Relaxed structures from a DFT study of an ordered monolayer of the phosphonic acid C18H39O3P (R-PO(OH)2 → RPO3H* + H*, R = octadecyl, H* on a surface anion) on bare rutile SnO2(110)

They can include metastable forms, forms that only their symmetry keeps from distorting, and reference structures, such as a clean host or a free molecule. Many lattices were held, and may come from another functional. Learned potentials proposed many of the starting structures, and made any amorphous part.

A slab (36 C, 78 H, 54 O, 2 P and 24 Sn atoms), relaxed in rev-vdW-DF2 with the first 36 atoms held:
194
Lattice="-9.0874 1.8329 0 1.2239 -7.3316 0 0 0 60" pbc="T T F"
O -0.701 -4.583 1
O -7.167 -0.917 1
O -4.546 0.916 1
Sn -2.011 -5.499 2.164
Sn 0.61 -3.666 2.164
Sn -5.856 0 2.164
O -5.841 -5.604 2.286
O -3.22 -3.771 2.286
O -7.269 -3.562 2.285
O -0.599 -1.938 2.286
O -4.648 -1.729 2.285
O -2.027 0.104 2.285
Sn -5.245 -3.666 2.57
Sn -2.623 -1.833 2.57
Sn -0.002 0 2.57
O -0.701 -4.583 3.616
O -7.167 -0.917 3.616
O -4.546 0.916 3.616
O -5.245 -3.666 4.556
O -2.624 -1.833 4.556
O -0.003 0 4.556
Sn -0.701 -4.582 5.634
Sn -7.167 -0.917 5.634
Sn -4.546 0.916 5.634
O -1.258 -6.576 5.745
O -2.765 -4.422 5.744
O -7.725 -2.91 5.745
O -0.144 -2.589 5.744
O -5.103 -1.077 5.745
O -6.61 1.077 5.744
Sn -6.555 -4.582 5.898
Sn -3.934 -2.749 5.898
Sn -1.313 -0.916 5.898
O -5.245 -3.666 7.166
O -2.623 -1.833 7.166
O -0.002 0 7.166
O -0.702 -4.581 7.776
O -7.161 -0.93 7.777
O -4.537 0.91 7.774
Sn -2.007 -5.498 9.111
Sn 0.611 -3.669 9.109
Sn -5.855 -0.005 9.095
O -5.807 -5.652 9.167
O -3.19 -3.814 9.2
Sn -5.247 -3.675 9.248
O -7.299 -3.519 9.19
O -0.564 -1.984 9.171
Sn -2.616 -1.833 9.242
O -4.677 -1.691 9.221
O -2.054 0.149 9.191
Sn -9.085 1.829 9.252
O -3.343 -6.407 10.44
O -0.69 -4.578 10.458
O -7.175 -0.901 10.463
O -5.278 -3.693 11.315
O -2.585 -1.833 11.299
O -9.038 1.779 11.3
O -1.25 -6.609 12.442
O -2.753 -4.425 12.479
O -5.096 -1.066 12.541
Sn -7.159 -0.935 12.547
Sn -4.523 0.909 12.514
Sn -0.683 -4.625 12.555
O -7.715 -2.924 12.566
Sn -3.932 -2.747 12.554
O -0.134 -2.636 12.647
Sn -1.278 -0.927 12.648
Sn -6.563 -4.614 12.681
O -6.577 1.054 12.684
O -2.682 -1.808 13.95
O 1.196 -7.319 13.963
O -5.219 -3.613 13.966
O -3.089 -6.248 14.612
O -0.909 -4.817 14.631
O -7.092 -1.088 14.608
H -4.625 -3.938 14.721
H -2.554 -2.46 14.715
H -8.812 1.178 15.026
P -2.257 -5.112 15.363
O -3.116 -3.86 15.533
H -5.43 0.593 15.643
P -7.384 -0.391 15.942
O -8.617 0.536 15.941
H -1.759 -0.104 16.351
O -6.099 0.412 16.388
H -5.976 -2.857 16.538
H -3.449 -0.601 16.521
H 0.608 -4.098 16.764
C -1.879 -5.839 16.973
C -2.66 0.023 16.976
C -7.663 -1.645 17.178
H -1.115 -5.192 17.437
C -6.431 -2.503 17.481
H -2.796 -5.71 17.574
H -7.508 -4.347 17.784
H -1.271 -2.221 17.792
H -5.055 -4.879 17.903
H -5.667 -1.886 17.988
H -8.045 -1.153 18.089
H -2.968 -2.538 18.155
C -6.808 -3.7 18.35
C -2.374 -0.465 18.4
C -2.084 -1.965 18.497
C -5.612 -4.536 18.794
H -1.517 0.099 18.814
H -7.994 0.994 19.038
H -3.237 -0.219 19.051
H -7.361 -3.347 19.243
H -5.584 0.318 19.154
H -0.622 -4.184 19.347
H -4.915 -3.907 19.382
C -6.041 -5.744 19.625
H -2.313 -4.467 19.771
C -1.698 -2.394 19.917
C -1.414 -3.89 20.064
C -6.108 0.691 20.056
H -0.806 -1.821 20.239
H -4.887 -1.781 20.431
H -7.304 -1.09 20.353
H -6.59 -5.396 20.523
H -4.141 -6.042 20.619
H -2.504 -2.106 20.62
H 0.128 -6.063 20.868
C -6.555 -0.494 20.911
H -1.554 -6.385 21.295
C -5.405 -1.405 21.335
C -0.979 -4.303 21.472
C -0.665 -5.795 21.595
H -6.605 -3.18 21.634
H -4.19 -3.885 21.711
H -0.089 -3.715 21.766
H -7.082 -0.12 21.813
H -4.651 -0.812 21.891
H -1.771 -4.032 22.196
C -5.853 -2.587 22.191
H -0.345 -0.649 22.384
C -4.703 -3.499 22.614
H -2.031 -0.964 22.801
H -5.909 -5.266 22.935
C -0.225 -6.219 22.996
H -3.494 -5.985 23.018
H -6.373 -2.21 23.094
C -1.14 -0.381 23.109
H -3.945 -2.904 23.163
H 0.668 -5.635 23.294
C -5.151 -4.672 23.484
H -1.014 -5.954 23.725
C -4.007 -5.589 23.916
H 0.354 -2.605 23.927
H -6.462 -0.004 24.246
H -1.345 -2.873 24.328
H -4.06 -0.768 24.341
H -5.667 -4.282 24.384
H -3.247 -4.995 24.462
C -0.715 -0.811 24.512
C -0.442 -2.309 24.64
C -5.695 0.58 24.793
H -8.899 1.588 24.813
H -1.503 -0.525 25.234
C -4.572 -0.358 25.234
H -8.135 -2.747 25.522
H -5.841 -2.078 25.548
H -3.432 -2.859 25.698
H -6.206 0.982 25.69
H -3.804 0.218 25.788
H -0.764 -4.765 25.89
C -0.049 -2.732 26.054
C -5.074 -1.507 26.109
C 0.156 -4.237 26.212
H -8.214 -0.367 26.355
C -3.978 -2.464 26.578
H -5.264 -4.184 26.806
H -0.833 -2.399 26.761
H -2.867 -5.008 27.015
H -5.596 -1.088 26.992
H -7.671 -4.723 27.135
H -3.231 -1.903 27.173
C -4.515 -3.633 27.407
H -0.311 -6.658 27.495
C 0.503 -4.657 27.64
C 0.632 -6.17 27.816
C -3.421 -4.593 27.873
H -7.64 -2.336 27.948
H -0.274 -4.276 28.33
H -5.061 -3.238 28.283
H -3.835 -5.438 28.447
H -2.692 -4.077 28.519
H -8.397 0.67 28.765
H -1.045 -1.3 29.116
C 0.955 -6.594 29.249
C -0.119 -0.776 29.407
H -7.2 -4.261 29.572
H 0.159 -6.224 29.922
H 0.111 -1.056 30.446

A slab (48 O and 24 Sn atoms), relaxed in rev-vdW-DF2 with the first 36 atoms held:
72
Lattice="-9.0874 1.8329 0 1.2239 -7.3316 0 0 0 60" pbc="T T F"
O -0.701 -4.583 1
O -7.167 -0.917 1
O -4.546 0.916 1
Sn -2.011 -5.499 2.164
Sn 0.61 -3.666 2.164
Sn -5.856 0 2.164
O -5.841 -5.604 2.286
O -3.22 -3.771 2.286
O -7.269 -3.562 2.285
O -0.599 -1.938 2.286
O -4.648 -1.729 2.285
O -2.027 0.104 2.285
Sn -5.245 -3.666 2.57
Sn -2.623 -1.833 2.57
Sn -0.002 0 2.57
O -0.701 -4.583 3.616
O -7.167 -0.917 3.616
O -4.546 0.916 3.616
O -5.245 -3.666 4.556
O -2.624 -1.833 4.556
O -0.003 0 4.556
Sn -0.701 -4.582 5.634
Sn -7.167 -0.917 5.634
Sn -4.546 0.916 5.634
O -1.258 -6.576 5.745
O -2.765 -4.422 5.744
O -7.725 -2.91 5.745
O -0.144 -2.589 5.744
O -5.103 -1.077 5.745
O -6.61 1.077 5.744
Sn -6.555 -4.582 5.898
Sn -3.934 -2.749 5.898
Sn -1.313 -0.916 5.898
O -5.245 -3.666 7.166
O -2.623 -1.833 7.166
O -0.002 0 7.166
O -0.7 -4.584 7.744
O -7.166 -0.918 7.744
O -4.545 0.915 7.744
Sn -2.011 -5.499 9.028
Sn 0.61 -3.667 9.028
Sn -5.856 -0.001 9.028
O -5.802 -5.659 9.177
O -3.181 -3.826 9.178
O -7.307 -3.507 9.182
O -0.56 -1.993 9.177
O -4.686 -1.675 9.181
O -2.064 0.159 9.183
Sn -5.244 -3.667 9.297
Sn -2.622 -1.834 9.297
Sn -0.001 -0.001 9.296
O -0.702 -4.581 10.392
O -7.167 -0.916 10.392
O -4.546 0.918 10.392
O -5.24 -3.672 11.346
O -2.619 -1.838 11.346
O -9.085 1.825 11.345
Sn -0.699 -4.583 12.399
Sn -7.166 -0.917 12.399
Sn -4.544 0.915 12.398
O -1.293 -6.525 12.702
O -2.726 -4.476 12.713
O -7.759 -2.859 12.701
O -0.105 -2.643 12.714
O -5.138 -1.026 12.7
O -6.57 1.023 12.713
Sn -6.553 -4.583 12.821
Sn -3.932 -2.75 12.822
Sn -1.311 -0.917 12.82
O 1.221 -7.329 14.015
O -5.246 -3.663 14.016
O -2.624 -1.828 14.015

A slab (36 C, 78 H, 54 O, 2 P and 24 Sn atoms), relaxed in rev-vdW-DF2 with the first 36 atoms held:
194
Lattice="7.8635 5.4987 0 -3.8451 5.4987 0 0 0 60" pbc="T T F"
O 0.697 4.582 1
O 3.318 6.415 1
O 5.939 8.248 1
Sn -0.614 3.666 2.164
Sn 2.007 5.498 2.164
Sn 4.628 7.331 2.164
O 0.594 1.937 2.285
O 3.216 3.77 2.285
O -1.823 5.394 2.286
O 5.837 5.603 2.285
O 0.799 7.226 2.286
O 3.42 9.059 2.286
Sn 2.619 1.833 2.57
Sn 5.24 3.666 2.57
Sn 7.861 5.499 2.57
O 0.697 4.582 3.616
O 3.318 6.415 3.616
O 5.939 8.248 3.616
O 2.619 1.833 4.556
O 5.24 3.666 4.556
O 7.861 5.499 4.556
Sn 0.696 4.582 5.634
Sn 3.317 6.415 5.634
Sn 5.939 8.248 5.634
O 0.139 2.589 5.745
O 2.76 4.421 5.745
O -1.367 4.743 5.744
O 5.381 6.254 5.745
O 1.254 6.576 5.744
O 3.875 8.409 5.744
Sn 1.308 0.917 5.898
Sn 3.929 2.749 5.898
Sn 6.551 4.582 5.898
O 2.619 1.833 7.166
O 5.24 3.666 7.166
O 7.861 5.499 7.166
O 0.701 4.579 7.775
O 3.324 6.412 7.774
O 5.939 8.241 7.773
Sn -0.61 3.665 9.096
Sn 2.006 5.495 9.103
Sn 4.631 7.331 9.108
O 0.567 1.984 9.182
O 3.181 3.811 9.191
O -1.786 5.347 9.165
Sn -3.836 5.501 9.25
O 5.812 5.644 9.219
O 0.828 7.177 9.173
O 3.452 9.019 9.204
Sn 1.392 9.158 9.241
Sn -1.225 7.327 9.255
O -1.915 2.77 10.444
O 3.301 6.419 10.439
O 0.687 4.583 10.469
O -3.776 5.517 11.314
O -1.218 7.297 11.31
O 1.373 9.12 11.296
O 5.389 6.246 12.403
O 2.779 4.423 12.549
Sn 6.556 4.587 12.529
Sn 3.33 6.401 12.519
Sn 5.945 8.218 12.524
O 3.883 8.408 12.474
O 0.13 2.57 12.613
Sn 0.72 4.554 12.557
O 1.278 6.548 12.621
O -1.351 4.696 12.698
Sn -2.492 6.415 12.708
Sn 0.077 8.219 12.66
O 5.251 3.739 13.936
O 2.641 1.854 13.987
O 7.781 5.519 13.963
O 0.838 4.483 14.636
O 3.562 6.526 14.583
O 5.699 8.017 14.646
H 1.991 8.891 14.69
H 4.047 10.35 14.715
H -0.538 6.969 15.125
P 4.306 7.667 15.341
H -1.533 3.707 15.49
O 3.469 8.935 15.487
P 0.191 5.06 15.895
O 0.09 6.608 15.953
O -1.287 4.521 16.055
H 4.914 4.959 16.335
H 1.141 2.425 16.569
H 6.44 5.764 16.718
H 2.224 4.705 17.043
C 5.39 5.661 17.043
C 4.675 7.013 16.977
C 1.169 4.48 17.283
C 0.954 2.975 17.51
H 3.683 6.947 17.461
H 5.229 7.8 17.522
H -0.107 2.804 17.773
H 1.761 8.527 17.835
H -2.358 5.841 18.06
H 0.889 5.062 18.178
H 2.901 2.442 18.29
H 3.237 9.32 18.397
C 5.323 5.078 18.458
C 1.843 2.406 18.615
C 2.156 9.216 18.608
H 4.26 4.985 18.755
C -2.386 6.468 18.972
H 5.771 5.794 19.177
H 0.408 0.954 19.326
H 2.33 6.569 19.371
H 1.766 3.042 19.519
H -1.913 3.8 19.501
H -0.436 5.867 19.694
C -1.489 5.852 20.043
C 1.946 8.603 19.994
H 3.739 7.389 20.057
C 2.646 7.257 20.181
H 0.861 8.479 20.178
C -1.882 4.424 20.418
H -2.915 4.422 20.821
H 2.303 9.309 20.77
H 2.847 4.588 20.88
H 0.088 3.754 21.01
H -1.507 6.486 20.953
H 6.414 7.235 20.966
C -0.936 3.787 21.434
C 2.364 6.595 21.53
H 4.193 5.441 21.641
H 1.275 6.43 21.637
C 3.102 5.269 21.717
C -1.351 2.38 21.863
H -0.869 4.436 22.33
H 2.644 7.289 22.347
H 5.505 7.916 22.324
H 0.637 1.693 22.371
H 3.324 2.581 22.391
H 6.963 5.187 22.391
C -0.367 1.736 22.839
C 2.787 4.574 23.042
H 1.699 4.381 23.106
C 3.548 3.263 23.236
H 4.637 3.458 23.182
C 7.086 5.832 23.284
H -0.257 2.386 23.731
H -2.627 5.14 23.756
H 6.088 5.875 23.766
H 3.699 8.638 23.787
H 3.02 5.259 23.88
H -0.078 6.06 23.926
C -3.624 5.183 24.24
H 2.136 2.357 24.604
C 3.223 2.561 24.553
H 1.236 6.958 24.691
C 3.831 9.277 24.682
C 0.149 6.756 24.758
H 0.347 0.328 25.133
H -2.034 3.083 25.138
H 4.327 6.569 25.161
H 2.838 9.32 25.172
H 3.437 3.247 25.395
H 0.352 4.053 25.513
C 4.835 8.619 25.627
C -0.16 6.075 26.09
C 4.43 7.21 26.059
H 1.698 4.969 26.199
H -1.246 5.871 26.157
C 0.613 4.776 26.311
H 3.426 7.243 26.524
H 4.965 9.255 26.524
H 4.895 4.52 26.559
H 6.423 6.539 26.56
H 0.062 6.777 26.916
C 5.419 6.566 27.029
H 0.781 2.103 27.096
C 5.027 5.153 27.46
C 0.349 4.143 27.677
H 2.166 2.969 27.769
H -0.739 3.986 27.805
C 1.076 2.816 27.891
H 5.521 7.208 27.926
H 1.699 7.924 27.935
H 3.187 9.974 27.878
H 4.038 5.18 27.959
C 6.051 4.498 28.388
H 0.647 4.854 28.472
H -2.592 5.63 28.688
C 1.816 8.582 28.813
C 0.801 2.188 29.258
H 6.189 5.132 29.283
H -0.288 2.033 29.372
H -1.218 6.5 29.404
H 0.857 8.579 29.358
C -2.31 6.362 29.464
H 2.577 8.13 29.469
H 1.091 2.902 30.051
H -2.54 5.916 30.444

A slab (48 O and 24 Sn atoms), relaxed in rev-vdW-DF2 with the first 36 atoms held:
72
Lattice="7.8635 5.4987 0 -3.8451 5.4987 0 0 0 60" pbc="T T F"
O 0.697 4.582 1
O 3.318 6.415 1
O 5.939 8.248 1
Sn -0.614 3.666 2.164
Sn 2.007 5.498 2.164
Sn 4.628 7.331 2.164
O 0.594 1.937 2.285
O 3.216 3.77 2.285
O -1.823 5.394 2.286
O 5.837 5.603 2.285
O 0.799 7.226 2.286
O 3.42 9.059 2.286
Sn 2.619 1.833 2.57
Sn 5.24 3.666 2.57
Sn 7.861 5.499 2.57
O 0.697 4.582 3.616
O 3.318 6.415 3.616
O 5.939 8.248 3.616
O 2.619 1.833 4.556
O 5.24 3.666 4.556
O 7.861 5.499 4.556
Sn 0.696 4.582 5.634
Sn 3.317 6.415 5.634
Sn 5.939 8.248 5.634
O 0.139 2.589 5.745
O 2.76 4.421 5.745
O -1.367 4.743 5.744
O 5.381 6.254 5.745
O 1.254 6.576 5.744
O 3.875 8.409 5.744
Sn 1.308 0.917 5.898
Sn 3.929 2.749 5.898
Sn 6.551 4.582 5.898
O 2.619 1.833 7.166
O 5.24 3.666 7.166
O 7.861 5.499 7.166
O 0.702 4.575 7.745
O 3.323 6.408 7.745
O 5.944 8.241 7.745
Sn -0.612 3.663 9.027
Sn 2.009 5.497 9.027
Sn 4.63 7.329 9.027
O 0.558 1.99 9.192
O 3.179 3.823 9.193
O -1.782 5.337 9.168
O 5.801 5.656 9.193
O 0.839 7.17 9.168
O 3.46 9.003 9.169
Sn -1.222 7.327 9.297
Sn 1.398 9.161 9.297
Sn 4.02 10.993 9.297
O 0.69 4.592 10.392
O 3.312 6.424 10.392
O 5.933 8.258 10.392
O -3.828 5.474 11.345
O -1.207 7.306 11.345
O 1.414 9.14 11.345
Sn -1.922 2.748 12.398
Sn 0.699 4.582 12.398
Sn 3.319 6.415 12.398
O 0.109 2.636 12.675
O 2.729 4.469 12.675
O -1.324 4.684 12.743
O 5.35 6.302 12.676
O 1.297 6.518 12.741
O 3.918 8.35 12.741
Sn -2.532 6.412 12.82
Sn 0.089 8.246 12.821
Sn 2.71 10.078 12.821
O -0.011 0.016 14.014
O 2.61 1.849 14.014
O 5.231 3.682 14.015

A slab (18 C, 39 H, 35 O, 1 P and 16 Sn atoms), relaxed in rev-vdW-DF2 with the first 24 atoms held:
109
Lattice="-6.4663 3.6658 0 -5.2423 -3.6658 0 0 0 60" pbc="T T F"
O -7.167 -0.917 1
O -4.546 0.916 1
Sn -5.856 0 2.164
Sn -3.235 1.833 2.164
O -4.648 -1.729 2.285
O -9.686 -0.105 2.286
O -2.027 0.104 2.285
O -7.065 1.728 2.286
Sn -2.623 -1.833 2.57
Sn -0.002 0 2.57
O -7.167 -0.917 3.616
O -4.546 0.916 3.616
O -2.624 -1.833 4.556
O -0.003 0 4.556
Sn -7.167 -0.917 5.634
Sn -4.546 0.916 5.634
O -5.103 -1.077 5.745
O -9.231 -0.756 5.744
O -2.482 0.756 5.745
O -6.61 1.077 5.744
Sn -3.934 -2.749 5.898
Sn -1.313 -0.916 5.898
O -2.623 -1.833 7.166
O -0.002 0 7.166
O -7.169 -0.909 7.778
O -4.553 0.92 7.779
Sn -8.478 -1.83 9.1
Sn -5.862 0.005 9.123
Sn -5.245 -3.658 9.241
Sn -2.631 -1.83 9.241
O -4.683 -1.678 9.169
O -9.658 -0.145 9.195
O -2.058 0.149 9.197
O -7.039 1.69 9.205
O -7.176 -0.928 10.461
O -4.533 0.922 10.457
O -5.237 -3.633 11.3
O -2.66 -1.823 11.301
O -6.625 1.094 12.42
O -5.09 -1.096 12.503
Sn -4.558 0.913 12.545
Sn -7.157 -0.907 12.559
Sn -1.329 -0.893 12.558
O -9.224 -0.762 12.63
O -2.501 0.784 12.616
Sn -10.391 0.905 12.656
O -2.612 -1.773 13.962
O -0.06 0.013 13.956
O -6.968 -0.691 14.611
O -4.824 0.816 14.585
H -8.481 1.586 14.733
H -6.437 3.024 14.734
P -6.15 0.437 15.339
O -7.025 1.68 15.563
H -4.393 -1.698 15.741
H -5.748 -2.419 16.618
C -4.942 -1.668 16.698
H -9.451 0.022 16.755
C -5.562 -0.274 16.883
H -4.81 0.443 17.255
H -6.392 -0.286 17.606
C -9.923 0.197 17.743
C -3.973 -2.031 17.823
H -8.041 -1.836 17.845
H -3.113 -1.335 17.79
H -10.778 -0.506 17.8
H -8.044 0.563 18.741
H -4.46 -1.874 18.804
C -8.431 -1.571 18.849
C -8.911 -0.119 18.846
H -1.228 0.11 18.889
H -4.056 1.429 19.022
H -6.503 -1.187 19.765
H -9.356 0.117 19.832
C -7.367 -1.866 19.906
C -1.639 0.349 19.89
H -6.167 2.016 19.944
H -2.505 -0.327 20.027
H -4.964 -2.946 20.827
H -7.772 -1.626 20.909
C -6.575 2.258 20.946
C -0.589 0.044 20.958
H -4.637 0.244 21.029
H -7.442 1.584 21.089
H -4.649 2.628 21.864
H -1.005 0.282 21.957
C -5.049 0.506 22.024
C -5.521 1.961 22.012
H -3.088 -1.488 22.128
H -5.92 -0.162 22.173
H -3.134 0.893 22.953
H -5.929 2.219 23.009
C -3.516 -1.231 23.118
C -4 0.22 23.099
H -8.057 0.44 23.228
H -4.383 -1.906 23.256
H -1.613 -0.834 24.07
H -4.417 0.477 24.092
C -2.48 -1.511 24.206
C -8.46 0.705 24.226
H -6.508 -1.307 24.307
H -9.323 0.031 24.392
H -6.533 1.106 25.117
H -2.911 -1.256 25.194
C -6.915 -1.022 25.292
C -7.393 0.431 25.287
H -7.745 -1.711 25.517
H -6.125 -1.19 26.041
H -7.794 0.694 26.283

A slab (18 C, 39 H, 35 O, 1 P and 16 Sn atoms), relaxed in rev-vdW-DF2 with the first 24 atoms held:
109
Lattice="5.2423 3.6658 0 -3.8451 5.4987 0 0 0 60" pbc="T T F"
O 0.697 4.582 1
O 3.318 6.415 1
Sn -0.614 3.666 2.164
Sn 2.007 5.498 2.164
O 0.594 1.937 2.285
O 3.216 3.77 2.285
O -1.823 5.394 2.286
O 0.799 7.226 2.286
Sn 2.619 1.833 2.57
Sn 5.24 3.666 2.57
O 0.697 4.582 3.616
O 3.318 6.415 3.616
O 2.619 1.833 4.556
O 5.24 3.666 4.556
Sn 0.696 4.582 5.634
Sn 3.317 6.415 5.634
O 0.139 2.589 5.745
O 2.76 4.421 5.745
O -1.367 4.743 5.744
O 1.254 6.576 5.744
Sn 1.308 0.917 5.898
Sn 3.93 2.749 5.898
O 2.619 1.833 7.166
O 5.24 3.666 7.166
O -1.917 2.761 7.78
O 0.684 4.577 7.778
Sn -0.613 3.669 9.136
Sn 2.004 5.5 9.087
Sn 2.624 1.841 9.242
O 0.564 1.98 9.214
Sn 5.235 3.663 9.243
O 3.185 3.82 9.161
O -1.794 5.356 9.218
O 0.829 7.184 9.167
O 0.722 4.598 10.461
O 3.29 6.405 10.455
O 2.661 1.877 11.299
O 1.351 9.132 11.306
O 0.139 2.582 12.402
O -1.362 4.756 12.434
Sn 1.308 0.928 12.525
Sn -1.916 2.747 12.537
Sn 0.706 4.559 12.562
O 2.768 4.42 12.671
O 1.264 6.55 12.667
Sn 0.096 8.231 12.692
O 0.024 0.078 13.962
O 2.548 1.835 13.957
O -1.723 2.951 14.575
O 0.476 4.357 14.622
H -3.213 5.25 14.709
H -1.208 6.629 14.708
P -0.89 4.049 15.325
O -1.709 5.342 15.492
H 0.219 2.492 16.723
C -0.531 3.279 16.92
H 2.993 5.622 16.91
H 2.138 8.015 17.129
C -1.787 2.69 17.594
H -0.054 4.043 17.558
H 0.676 6.137 17.896
C 2.421 7.406 18.004
H 3.742 3.01 18.097
H -1.461 2.127 18.487
C 1.151 6.827 18.621
H -2.357 4.449 18.718
H -1.655 6.739 18.941
C 0.156 7.922 19.002
H 1.511 3.638 19.204
H 1.398 6.221 19.515
C 2.721 1.906 19.651
H 0.65 8.634 19.693
H 0.004 1.807 20.13
C 1.786 3.031 20.087
H -0.706 4.229 20.219
H -0.868 6.78 20.528
C 0.52 2.539 20.782
H 2.331 3.718 20.766
C -0.445 3.668 21.137
H 3.007 6.121 21.157
H -2.946 4.876 21.252
H 0.793 1.984 21.7
C -1.723 3.183 21.817
H 0.069 4.395 21.798
C -2.684 4.315 22.17
H 0.734 6.818 22.179
H 3.934 3.742 22.393
H -1.461 2.624 22.736
H -2.167 5.04 22.829
C 1.283 7.5 22.858
H 2.409 1.942 23.342
C 4.208 3.143 23.283
H 1.731 4.365 23.405
H 1.549 6.896 23.745
C 2.936 2.673 23.988
H 4.765 3.829 23.951
C 1.986 3.817 24.333
H -0.496 5.026 24.335
H 0.192 2.61 24.385
H -0.637 7.622 24.91
C 0.697 3.366 25.019
H 2.511 4.546 24.981
C -0.268 4.52 25.291
H -2.085 3.317 25.354
H 0.238 5.276 25.92
H 0.942 2.853 25.969
C -1.569 4.079 25.961
H -2.263 4.924 26.098
H -1.376 3.637 26.952

A slab (18 C, 39 H, 35 O, 1 P and 16 Sn atoms), relaxed in rev-vdW-DF2 with the first 24 atoms held:
109
Lattice="-6.4663 3.6658 0 -5.2423 -3.6658 0 0 0 60" pbc="T T F"
O -7.167 -0.917 1
O -4.546 0.916 1
Sn -5.856 0 2.164
Sn -3.235 1.833 2.164
O -4.648 -1.729 2.285
O -9.686 -0.105 2.286
O -2.027 0.104 2.285
O -7.065 1.728 2.286
Sn -2.623 -1.833 2.57
Sn -0.002 0 2.57
O -7.167 -0.917 3.616
O -4.546 0.916 3.616
O -2.624 -1.833 4.556
O -0.003 0 4.556
Sn -7.167 -0.917 5.634
Sn -4.546 0.916 5.634
O -5.103 -1.077 5.745
O -9.231 -0.756 5.744
O -2.482 0.756 5.745
O -6.61 1.077 5.744
Sn -3.934 -2.749 5.898
Sn -1.313 -0.916 5.898
O -2.623 -1.833 7.166
O -0.002 0 7.166
O -7.161 -0.918 7.777
O -4.546 0.911 7.774
Sn -5.851 0 9.117
Sn -3.237 1.833 9.095
O -4.675 -1.686 9.204
O -9.657 -0.145 9.2
O -2.057 0.148 9.196
O -7.031 1.682 9.172
Sn -9.084 1.833 9.245
Sn -6.469 3.662 9.245
O -7.181 -0.918 10.445
O -4.538 0.934 10.457
O -9.051 1.824 11.308
O -6.477 3.642 11.307
O -5.083 -1.087 12.406
Sn -7.153 -0.909 12.519
O -6.623 1.104 12.491
O -9.212 -0.777 12.611
O -2.491 0.766 12.619
Sn -10.384 0.9 12.567
Sn -4.557 0.914 12.558
Sn -1.321 -0.9 12.664
O -11.655 -0.002 13.976
O -9.099 1.781 13.979
O -6.885 -0.822 14.54
O -4.762 0.711 14.609
H -5.294 -2.999 14.74
H -3.216 -1.553 14.743
P -5.598 -0.405 15.337
O -4.724 -1.639 15.599
H -8.262 -0.276 16.288
H -6.354 1.45 16.585
C -6.278 0.375 16.83
C -7.663 -0.178 17.208
H -10.347 0.185 17.326
H -7.564 -1.2 17.617
H -5.544 0.28 17.649
H -8.452 1.746 17.801
C -8.442 0.705 18.182
H -6.169 -3.06 18.3
C -9.885 0.219 18.33
H -9.886 -0.821 18.712
H -4.265 -1.532 18.861
C -4.283 -2.574 19.236
H -7.943 0.741 19.17
C -5.73 -3.061 19.318
H -3.257 0.939 19.333
H -6.967 3.216 19.652
H -6.6 -1.17 19.922
H -3.846 -2.542 20.254
C -6.605 -2.227 20.254
C -2.805 0.941 20.345
H -5.571 1.294 20.366
H -2.808 -0.115 20.676
H -8.901 -0.834 20.965
H -6.156 -2.226 21.267
C -3.672 1.773 21.289
C -5.12 1.29 21.379
H -7.889 1.685 21.407
H -5.137 0.235 21.713
H -5.959 3.192 21.983
H -3.221 1.762 22.301
C -5.979 2.137 22.318
C -7.429 1.664 22.415
H -3.724 -1.587 22.457
H -7.451 0.604 22.733
H -1.778 -0.104 23.056
H -5.526 2.134 23.329
C -1.81 -1.164 23.372
C -3.265 -1.622 23.465
H -6.016 -1.221 23.522
H -9.766 0.983 23.777
H -4.069 0.279 24.112
C -4.102 -0.781 24.429
H -7.821 2.475 24.382
C -5.557 -1.235 24.531
H -8.33 -0.819 24.562
H -5.592 -2.291 24.863
H -6.356 0.677 25.141
H -3.638 -0.811 25.435
C -6.399 -0.376 25.475
C -7.855 -0.834 25.558
H -7.927 -1.865 25.939
H -8.451 -0.186 26.221
H -5.946 -0.394 26.483
